Relaxed surfaces of Te7Bi5Y6 (C222)

Miller indices refer to the conventional cell with roughly a = 6.2 Å, b = 18.5 Å, c = 9.3 Å. A slab's termination, or an adsorbate's site, needn't be the most stable one. Unless it was free, the lattice is the bulk crystal's, which may come from another functional.

A (201) slab (20 Bi, 28 Te and 24 Y atoms), relaxed in r2SCAN+rVV10:
72
Lattice="13.4513 0 0 0.6984 13.4331 0 0 0 25.3786" pbc="T T F"
Te 13.261 6.2 7.839
Te 4.07 1.697 7.869
Bi 5.647 5.52 7.946
Te 8.935 10.61 7.885
Bi 9.914 1.011 7.995
Y 2.5 4.475 8.13
Y 11.673 8.977 8.111
Bi 1.454 10.02 8.073
Y 7.417 13.414 8.13
Te 12.575 11.993 8.198
Bi 7.777 3.225 8.267
Bi 3.535 7.644 8.332
Te 0.31 2.366 8.619
Te 9.493 6.869 8.67
Te 5.247 11.328 8.667
Y 11.12 4.156 9.07
Y 6.825 8.568 9.125
Y 2.647 13.112 9.106
Y 5.322 2.929 10.545
Y 10.252 11.833 10.53
Y 1.053 7.368 10.557
Te 6.85 0.111 11.026
Bi 10.587 1.507 10.985
Te 2.62 4.591 11.033
Te 11.798 9.051 11.021
Bi 2.099 10.48 11.054
Bi 8.509 3.782 11.175
Te 6.381 6.036 11.196
Bi 13.45 12.751 11.223
Bi 4.237 8.275 11.264
Te 3.127 0.83 11.648
Te 12.321 5.293 11.63
Te 8.065 9.766 11.655
Y 0.364 2.465 11.752
Y 9.56 6.932 11.792
Y 5.317 11.418 11.793
Y 8.138 1.325 13.586
Y 3.884 5.807 13.626
Y 13.095 10.289 13.586
Te 5.374 2.963 13.731
Te 1.138 7.446 13.749
Te 10.344 11.929 13.724
Bi 11.333 2.241 14.114
Bi 7.083 6.706 14.156
Bi 2.845 11.175 14.203
Te 0.704 13.417 14.183
Te 1.644 3.665 14.345
Bi 9.242 4.491 14.325
Te 10.863 8.164 14.357
Bi 5.009 8.982 14.393
Te 6.597 12.641 14.353
Y 3.164 0.88 14.834
Y 12.404 5.374 14.821
Y 8.165 9.852 14.849
Y 6.585 4.08 16.272
Y 2.336 8.587 16.308
Y 11.604 13.105 16.254
Te 8.231 1.391 16.712
Te 13.162 10.352 16.708
Te 3.986 5.856 16.76
Bi 11.999 2.909 17.046
Bi 3.439 11.877 17.111
Y 1.767 3.779 17.248
Te 7.886 7.54 17.181
Y 6.734 12.766 17.249
Bi 9.734 5.111 17.305
Y 10.943 8.285 17.268
Bi 0.56 0.69 17.433
Bi 5.539 9.628 17.383
Te 4.459 2.067 17.509
Te 13.635 6.555 17.539
Te 9.455 11.104 17.493

A (010) slab (20 Bi, 28 Te and 24 Y atoms), relaxed in r2SCAN+rVV10:
72
Lattice="9.2531 0 0 0 12.3589 0 0 0 33.8226" pbc="T T F"
Te 0.218 0.023 7.7
Bi 9.201 9.446 7.677
Te 3.344 4.623 9.116
Te 5.811 1.573 9.187
Te 5.818 7.685 9.182
Te 3.576 10.786 9.261
Y 6.676 10.835 9.41
Y 2.724 1.443 9.475
Y 2.716 7.786 9.492
Y 6.377 4.64 9.606
Bi 9.222 6.198 10.424
Bi 9.24 3.096 10.52
Bi 0.027 0.027 10.716
Bi 0.039 9.255 10.69
Y 2.566 4.639 12.243
Y 6.622 1.519 12.281
Y 6.648 7.737 12.267
Y 2.668 10.804 12.289
Te 3.48 1.541 12.391
Te 5.725 4.63 12.447
Te 3.49 7.716 12.393
Te 5.818 10.805 12.379
Bi 9.236 3.077 13.587
Bi 9.24 6.183 13.651
Bi 0.011 9.261 13.829
Bi 0.013 12.345 13.821
Te 5.791 1.538 15.383
Y 2.593 1.554 15.391
Te 3.452 4.624 15.376
Y 6.676 4.619 15.411
Y 2.593 7.708 15.403
Te 5.794 7.713 15.381
Te 3.47 10.805 15.382
Y 6.651 10.797 15.405
Bi 0 0.021 16.911
Te 0 3.076 16.911
Bi 0 6.149 16.911
Te 0 9.239 16.911
Te 3.462 1.538 18.44
Y 6.66 1.554 18.431
Y 2.577 4.619 18.411
Te 5.801 4.624 18.447
Te 3.459 7.713 18.441
Y 6.66 7.708 18.419
Y 2.602 10.797 18.418
Te 5.783 10.805 18.441
Bi 9.242 9.261 19.994
Bi 9.24 12.345 20.001
Bi 0.017 3.077 20.235
Bi 0.013 6.183 20.171
Te 5.773 1.541 21.431
Te 3.528 4.63 21.375
Te 5.763 7.716 21.429
Te 3.435 10.805 21.444
Y 2.631 1.519 21.541
Y 6.585 10.804 21.533
Y 6.687 4.639 21.58
Y 2.605 7.737 21.556
Bi 9.226 0.027 23.106
Bi 9.214 9.255 23.133
Bi 0.013 3.096 23.302
Bi 0.031 6.198 23.399
Y 2.876 4.64 24.217
Y 6.529 1.443 24.347
Y 6.538 7.786 24.33
Y 2.577 10.835 24.412
Te 3.442 1.573 24.636
Te 3.435 7.685 24.64
Te 5.677 10.786 24.562
Te 5.909 4.623 24.706
Te 9.035 0.023 26.122
Bi 0.052 9.446 26.146

A (061) slab (20 Bi, 28 Te and 24 Y atoms), relaxed in r2SCAN+rVV10:
72
Lattice="6.1795 0 0 -3.0897 29.2634 0 0 0 25.3678" pbc="T T F"
Te -1.523 29.092 7.829
Te 4.602 9.597 7.9
Te 1.561 19.276 7.856
Bi 2.969 5.784 7.981
Bi 3.169 15.422 8.047
Bi 0.04 25.282 8.021
Y 1.508 8.784 8.136
Y -1.525 18.55 8.124
Y 1.567 28.315 8.097
Bi 0.028 15.656 8.155
Bi 3.108 25.329 8.188
Te -0.047 5.98 8.284
Te 4.661 2.081 8.615
Te -1.539 21.554 8.62
Te 1.524 11.816 8.697
Y 1.549 2.762 9.082
Y 4.64 12.519 9.129
Y 1.556 22.263 9.067
Y -1.544 27.324 10.506
Y 4.639 7.831 10.57
Y 1.518 17.556 10.553
Bi 3.083 4.939 11.04
Te 1.547 8.641 11.043
Te -1.555 18.358 11.027
Bi -0.001 24.446 10.988
Te 1.545 28.129 10.992
Bi 3.096 14.686 11.102
Bi 3.092 24.405 11.132
Te 0.009 14.642 11.202
Bi -0.004 4.867 11.307
Te 1.542 1.079 11.613
Te 1.544 20.593 11.626
Y 4.628 1.942 11.749
Te 4.637 10.852 11.676
Y -1.531 21.476 11.746
Y 1.542 11.736 11.842
Y 1.542 26.321 13.526
Y 1.538 6.851 13.619
Y -1.531 16.58 13.622
Te 1.544 17.463 13.741
Te -1.542 27.204 13.691
Te 4.632 7.715 13.754
Bi 3.085 3.926 14.061
Bi 3.092 13.651 14.236
Te 0.009 23.414 14.165
Te 4.636 0.153 14.325
Bi -0.007 3.854 14.328
Te -1.555 19.699 14.341
Bi 3.096 23.37 14.266
Te 1.545 9.927 14.376
Bi -0.001 13.61 14.38
Y 1.55 0.962 14.798
Y 1.518 20.501 14.815
Y 4.635 10.732 14.862
Y -1.539 25.538 16.239
Y 4.639 6.031 16.286
Y 1.556 15.794 16.301
Te -1.539 16.503 16.747
Te 1.524 26.24 16.671
Te 1.571 6.712 16.753
Te 3.043 2.813 17.084
Y 4.598 0.009 17.232
Bi 3.108 12.727 17.179
Y -1.525 19.507 17.243
Bi 0.028 22.4 17.213
Y 1.567 9.742 17.271
Bi 0.04 12.774 17.347
Bi 3.169 22.634 17.32
Bi -0.121 3.009 17.387
Te 4.656 8.965 17.538
Te 1.561 18.781 17.512
Te -1.577 28.46 17.468

A (001) slab (10 Bi, 14 Te and 12 Y atoms), relaxed in r2SCAN+rVV10:
36
Lattice="6.1795 0 0 -3.0897 9.2613 0 0 0 31.4889" pbc="T T F"
Te -1.545 4.631 7.525
Te 1.539 1.525 7.562
Te 1.551 7.737 7.562
Y 4.639 1.556 8.542
Y 1.545 4.631 8.502
Y -1.549 7.706 8.542
Te 0 0 11.116
Bi 3.09 0 11.125
Bi 0.002 3.118 11.114
Bi 3.092 3.094 11.109
Bi 3.087 6.143 11.114
Bi -0.002 6.168 11.109
Y 1.541 1.557 13.731
Y -1.545 4.631 13.74
Y 1.549 7.705 13.731
Te 4.636 1.538 14.583
Te 1.545 4.631 14.59
Te -1.546 7.724 14.583
Te 1.543 1.538 16.906
Te -1.545 4.631 16.899
Te 1.546 7.724 16.906
Y 1.545 4.631 17.749
Y 4.639 1.557 17.758
Y -1.549 7.705 17.758
Te 0 0 20.373
Bi 3.09 0 20.364
Bi -0.002 3.118 20.375
Bi 3.087 3.094 20.38
Bi 3.092 6.143 20.375
Bi 0.002 6.168 20.38
Y 1.541 1.556 22.947
Y 1.549 7.706 22.947
Y -1.545 4.631 22.986
Te 4.64 1.525 23.927
Te -1.551 7.737 23.927
Te 1.545 4.631 23.964
